Crystal record: Ta3NbNi2 (Amm2)

This crystal was modelled from Ta2Pd (Fmmm; itself a constructed crystal) by replacing Pd by Ni, then replacing 25% of the Ta by Nb in an ordered pattern.

We optimised the atoms and lattice with plane-wave r2SCAN, keeping the symmetry. For comparison we relaxed it with the hybrid HSE06, PBEsol and the machine-learned potential MACE-MPA-0.

Computing times, on virtual CPUs of a shared AMD EPYC server
Method | k-points | One run
r2SCAN | 10×9×9 | 1.7 min on 1 CPU
PBEsol | 10×9×9 | 76 s on 1 CPU
HSE06 | 8×7×7 | 73 s on 4 CPUs
MACE-MPA-0 | n/a | under 1 s on 1 CPU
One run is the wall time to compute the 6-atom cell from scratch, at fixed geometry with those k-points, plus any analysis of its bands, orbitals and charges, which differs between methods.

The properties listed below are for a state with no moment on Ni. HSE06 tends to make a metal's bands too wide and its moments too large, so a GGA is often nearer to measurement. The density of states is a broadened average over interpolated bands, and can be 20% or more from the value at the Fermi level itself.

data_Ta3NbNi2
_symmetry_space_group_name_H-M 'Amm2'
_symmetry_Int_Tables_number 38
_cell_length_a 3.596
_cell_length_b 4.206
_cell_length_c 12.206
_cell_angle_alpha 90
_cell_angle_beta 90
_cell_angle_gamma 90
loop_
_atom_site_label
_atom_site_fract_x
_atom_site_fract_y
_atom_site_fract_z
Ni1 0 0 0.0006
Ni2 0.5 0 0.5007
Nb1 0.5 0 0.8446
Ta1 0 0 0.345
Ta2 0 0 0.6549
Ta3 0.5 0 0.1542

Property | Method and value
Formation energy (eV/atom) | r2SCAN gives −0.091, HSE06 gives −0.065, PBEsol gives −0.118, MACE-MPA-0 gives −0.110
Volume per atom (Å³) | r2SCAN gives 15.39, HSE06 gives 15.35, PBEsol gives 15.13, MACE-MPA-0 gives 15.67
Bulk modulus (GPa) | PBEsol gives 212, MACE-MPA-0 gives 182
Density of states within 0.4 eV of E_F (states/eV per atom) | r2SCAN gives 0.85, HSE06 gives 0.67, PBEsol gives 0.86
Shear modulus (GPa) | PBEsol gives 67, MACE-MPA-0 gives 32
Debye temperature from elasticity (K) | PBEsol gives 299, MACE-MPA-0 gives 210

It has no band gap in r2SCAN, and the states at the Fermi level are mainly Ta d and Ni d. It has none in HSE06 either.

At 0 K, r2SCAN finds no imaginary vibration at the zone centre.